Relaxed surfaces of Ca2In2O5 (Pnma)

Miller indices refer to the conventional cell with roughly a = 5.9 Å, b = 15.2 Å, c = 5.9 Å. A slab's termination, or an adsorbate's site, needn't be the most stable one. Unless it was free, the lattice is the bulk crystal's, which may come from another functional.

A (001) slab (16 Ca, 16 In and 40 O atoms), relaxed in r2SCAN:
72
Lattice="5.847 0 0 0 15.0501 0 0 0 26.009" pbc="T T F"
O 1.127 7.902 7.699
O 1.127 14.673 7.699
O 2.572 2.075 8.055
O 2.572 5.45 8.055
O 0.475 11.288 8.137
Ca 0.309 1.605 8.204
Ca 0.309 5.92 8.204
Ca 5.588 9.274 8.721
In 2.35 11.288 8.727
Ca 5.588 13.301 8.721
In 2.811 0.055 8.76
In 2.811 7.47 8.76
In 3.287 3.763 8.879
O 5.425 3.763 9.048
O 3.328 9.605 9.269
O 3.328 12.97 9.269
O 4.737 0.406 9.558
O 4.737 7.119 9.558
O 1.839 0.444 10.596
O 1.839 7.081 10.596
O 2.484 3.763 10.868
O 0.369 9.613 10.942
O 0.369 12.962 10.942
In 0.389 3.763 11.002
In 5.817 0.038 11.454
In 5.817 7.487 11.454
Ca 2.599 9.122 11.545
Ca 2.599 13.453 11.545
Ca 3.209 1.751 11.811
Ca 3.209 5.775 11.811
In 5.44 11.288 11.803
O 5.505 2.152 12.032
O 5.505 5.373 12.032
O 3.378 11.288 12.244
O 4.13 7.89 12.68
O 4.13 14.685 12.68
O 1.206 7.89 13.329
O 1.206 14.685 13.329
O 0.455 11.288 13.765
O 2.582 2.152 13.977
O 2.582 5.373 13.977
Ca 0.286 1.751 14.198
Ca 0.286 5.775 14.198
In 2.517 11.288 14.206
Ca 5.522 9.122 14.464
Ca 5.522 13.453 14.464
In 2.894 0.038 14.555
In 2.894 7.487 14.555
In 3.313 3.763 15.007
O 5.408 3.763 15.141
O 3.292 9.613 15.067
O 3.292 12.962 15.067
O 4.762 0.444 15.413
O 4.762 7.081 15.413
O 1.813 0.406 16.451
O 1.813 7.119 16.451
O 0.404 9.605 16.74
O 0.404 12.97 16.74
O 2.501 3.763 16.961
In 0.364 3.763 17.13
In 5.734 0.055 17.249
In 5.734 7.47 17.249
Ca 2.664 9.274 17.288
In 5.273 11.288 17.282
Ca 2.664 13.301 17.288
Ca 3.233 1.605 17.805
Ca 3.233 5.92 17.805
O 3.398 11.288 17.872
O 5.495 2.075 17.954
O 5.495 5.45 17.954
O 4.05 7.902 18.31
O 4.05 14.673 18.31

A (141) slab (32 Ca, 32 In and 80 O atoms), relaxed in r2SCAN with the first 56 atoms held:
144
Lattice="8.2406 0 0 -0.1133 22.3186 0 0 0 26.1203" pbc="T T F"
O 2.099 7.121 11.05
In 4.053 1.893 11.337
Ca 1.837 21.143 11.295
Ca 5.818 21.04 11.389
In 7.801 1.616 11.589
Ca 6.042 4.699 11.618
Ca 6.514 9.617 11.63
O 6.142 17.645 11.629
Ca 1.783 4.595 11.712
In 0.028 7.106 11.671
In 4.149 7.106 11.671
Ca 2.255 9.514 11.724
In -0.028 18.266 11.671
In 4.092 18.266 11.671
O 2.042 18.886 11.713
In 0.496 12.597 11.753
In 4.245 12.32 12.005
Ca 6.347 15.388 12.047
Ca 2.365 15.491 11.953
O 6.198 7.092 12.292
O 4.351 14.306 12.436
O 2.263 11.75 12.525
O 0.736 2.818 12.736
O 3.733 5.272 12.738
O 0.416 16.451 12.719
O 0.259 9.028 12.767
O 7.043 0.149 12.929
O 7.562 13.629 13.054
O 4.771 19.859 13.067
O 5.403 11.021 13.191
O 3.946 2.141 13.354
O 0.472 5.898 13.383
O 3.47 8.352 13.385
O 3.676 17.037 13.401
O 1.828 21.738 13.595
O 7.981 19.183 13.685
O 6.248 4.078 13.828
Ca 5.986 18.101 14.073
In 8.088 21.169 14.115
Ca 1.727 17.997 14.168
Ca 1.95 1.656 14.396
In 0.057 4.064 14.449
In 4.177 4.064 14.449
Ca 2.422 6.575 14.408
O 2.05 14.603 14.408
In 0 15.223 14.449
In 4.12 15.223 14.449
In 3.595 20.892 14.368
Ca 5.932 1.553 14.49
Ca 6.404 6.471 14.503
In 4.645 9.554 14.531
O 6.191 15.843 14.491
Ca 6.514 12.449 14.731
In 0.153 9.277 14.784
Ca 2.255 12.345 14.825
O 2.106 4.049 15.071
O 3.782 8.318 8.033
O 4.034 13.89 8
O 4.59 17.521 8
O 3.938 0.986 8.08
O -0.011 2.5 8.125
O 5.816 4.19 8.11
O 0.03 13.398 8.165
O 1.881 5.224 8.31
O 6.145 10.327 8.289
Ca 6.043 1.87 8.358
Ca 1.96 1.745 8.717
In 8.043 4.414 8.656
Ca 6.004 12.847 8.703
In 3.875 4.647 8.787
Ca 1.9 7.471 8.831
Ca 5.743 7.688 8.847
Ca 2.236 12.855 8.767
In 4.459 15.673 8.802
O 1.898 20.716 8.805
O 6.254 21.885 8.793
In 4.028 21.47 8.909
In 4.059 10.1 8.992
In 8.049 10.313 9.029
In -0.07 21.309 9.019
Ca 2.539 18.314 9.059
O 1.845 10.416 9.207
In 0.032 15.165 9.215
Ca 6.248 18.255 9.255
O 0.251 17.22 9.427
O 7.844 8.294 9.79
O 6.259 14.966 9.786
O 4.465 19.672 9.918
O 4.802 6.001 10.006
O 4.199 11.936 9.985
O 3.004 3.228 10.159
O 0.773 0.552 10.316
O 3.416 16.66 10.367
O 1.359 14.06 10.548
O 7.677 19.985 10.544
O 8.018 5.173 10.559
O 7.452 11.432 10.693
O 6.052 2.418 10.799
O 4.506 9.021 10.751
O 3.826 22.224 10.954
O 0.266 11.264 15.166
O 6.393 8.752 15.321
O 7.939 2.149 15.369
O 4.88 22.057 15.427
O 4.428 5.997 15.561
O 4.656 13.503 15.576
O 2.733 19.428 15.572
O 3.432 10.618 15.805
O 0.676 16.828 15.753
O 1.201 7.942 15.962
O 7.643 5.169 16.114
O -0.107 21.552 16.136
O 7.867 13.817 16.202
O 4.602 2.876 16.33
O 6.074 18.523 16.334
O 3.841 16.269 16.693
O 2.36 0.754 16.914
Ca 6.084 15.233 16.866
In 4.06 18.323 16.905
In 4.397 0.857 17.091
In 0.146 1.07 17.128
In 4.162 12.18 17.101
Ca 1.553 15.175 17.062
In 0.064 12.019 17.211
Ca 6.703 3.482 17.273
Ca 2.305 3.699 17.289
In 0.33 6.523 17.334
O 6.079 11.604 17.327
O 2.194 12.773 17.315
In 7.873 17.816 17.318
Ca 2.245 9.425 17.404
Ca 1.856 20.633 17.353
Ca 6.329 20.642 17.418
In 4.402 6.756 17.465
O 6.301 0.843 17.831
O 2.325 5.946 17.81
Ca 6.403 9.3 17.762
O 6.63 6.98 18.01
O 4.216 8.67 17.995
O 0.267 10.184 18.041
O 4.062 20.091 17.955
O 0.423 2.852 18.088
O 7.742 15.968 18.12
O 0.058 19.599 18.121

A (100) slab (16 Ca, 16 In and 40 O atoms), relaxed in r2SCAN with the first 32 atoms held:
72
Lattice="5.8069 0 0 0 15.0501 0 0 0 26.1232" pbc="T T F"
Ca 3.002 1.663 11.247
In 0.264 3.763 11.162
Ca 3.002 5.862 11.247
O 3.6 11.288 11.175
O 0.646 9.63 11.284
O 0.646 12.945 11.284
In 0 0 11.6
In 0 7.525 11.6
O 5.161 2.105 11.915
O 5.161 5.42 11.915
O 2.207 3.763 12.025
Ca 2.805 9.188 11.952
In 5.543 11.288 12.037
Ca 2.805 13.387 11.952
O 1.764 0.449 12.766
O 1.764 7.076 12.766
O 4.668 7.974 13.357
O 4.668 14.601 13.357
In 2.639 3.763 14.086
O 5.111 11.288 14.099
Ca 5.708 1.663 14.171
Ca 5.708 5.862 14.171
O 2.258 9.63 14.208
O 2.258 12.945 14.208
In 2.903 0 14.523
In 2.903 7.525 14.523
O 3.549 2.105 14.839
O 3.549 5.42 14.839
O 0.696 3.763 14.948
Ca 0.099 9.188 14.876
Ca 0.099 13.387 14.876
In 3.167 11.288 14.961
O 4.729 7.747 7.628
O 4.729 14.828 7.628
Ca 5.612 1.54 8.408
Ca 5.612 5.985 8.408
O 2.183 9.597 8.499
O 2.183 12.978 8.499
O 5.098 11.288 8.573
In 2.549 3.763 8.699
In 3.002 7.739 8.702
In 3.002 14.836 8.702
O 3.49 2.072 8.912
O 3.49 5.453 8.912
Ca 0.05 9.311 8.919
Ca 0.05 13.264 8.919
O 0.535 3.763 9.018
In 3.159 11.288 9.039
O 1.24 0.546 9.767
O 1.24 6.979 9.767
O 4.038 7.868 10.527
O 4.038 14.707 10.527
O 1.135 0.343 15.596
O 1.135 7.182 15.596
O 4.143 8.071 16.357
O 4.143 14.504 16.357
In 0.255 3.763 17.084
O 3.439 11.288 17.106
Ca 2.954 1.786 17.205
Ca 2.954 5.739 17.205
O 0.586 9.597 17.211
O 0.586 12.978 17.211
In 0.098 0.214 17.422
In 0.098 7.311 17.422
In 5.452 11.288 17.424
O 5.086 2.072 17.624
O 2.195 3.763 17.55
O 5.086 5.453 17.624
Ca 2.708 9.065 17.715
Ca 2.708 13.51 17.715
O 1.826 0.222 18.496
O 1.826 7.303 18.496

A (110) slab (16 Ca, 16 In and 40 O atoms), relaxed in r2SCAN:
72
Lattice="5.8069 0 0 0 16.1459 0 0 0 26.7358" pbc="T T F"
O 5.61 9.77 7.526
O 3.953 13.198 8.099
In 0.39 8.061 8.167
O 4.075 3.688 8.381
Ca 3.238 5.738 8.505
O 2.411 7.836 8.469
O 5.423 6.307 8.797
Ca 5.109 11.348 8.816
In 0.013 4.09 9.33
Ca 4.977 14.818 9.287
In 2.563 12.711 9.427
O 0.79 2.177 9.755
O 0.63 12.892 9.885
Ca 2.947 2.642 10.023
O 1.83 4.942 10.121
In 2.747 8.801 10.249
O 3.252 10.804 10.211
O 3.856 0.517 10.374
O 0.727 8.821 10.895
O 3.845 13.567 10.922
Ca 0.023 6.609 11.107
In 5.629 1.162 11.204
O 4.797 4.4 11.185
O 0.647 15.415 11.205
O 3.641 7.345 11.415
In 0.009 13.494 11.93
Ca 2.833 15.316 11.903
In 2.989 5.184 11.962
Ca 3.168 11.79 12.394
O 2.345 3.144 12.517
In 0.364 9.619 12.776
O 5.364 11.505 12.75
O 1.297 6.081 12.955
Ca 0.22 3.919 13.084
O 5.24 1.71 13.213
O 1.759 13.43 13.15
O 2.336 9.935 13.523
O 4.662 14.361 13.586
Ca 3.123 7.726 13.652
O 4.2 5.564 13.781
O 2.461 0.14 13.985
In 3.267 2.027 13.96
O 5.249 8.502 14.219
Ca 0.265 16.002 14.342
In 0.086 6.461 14.774
Ca 5.737 12.476 14.833
In 2.913 14.298 14.805
O 0.737 4.301 15.321
In 2.725 10.483 15.532
O 3.551 12.376 15.53
Ca 2.926 5.037 15.629
O 1.894 7.245 15.551
O 3.63 2.824 15.841
O 0.942 14.225 15.814
O 0.953 11.128 16.362
O 0.349 0.841 16.524
In 5.651 2.844 16.487
O 4.733 6.704 16.615
Ca 0.044 9.004 16.713
O 3.534 14.899 16.85
O 3.694 9.469 16.981
In 5.467 15.08 17.309
In 2.916 7.555 17.405
Ca 2.073 12.974 17.449
Ca 2.206 0.297 17.92
O 2.52 5.339 17.939
Ca 0.335 5.908 18.231
O 5.314 3.809 18.267
O 1.171 7.957 18.355
In 3.293 3.584 18.569
O 1.05 14.593 18.637
O 2.707 1.876 19.209
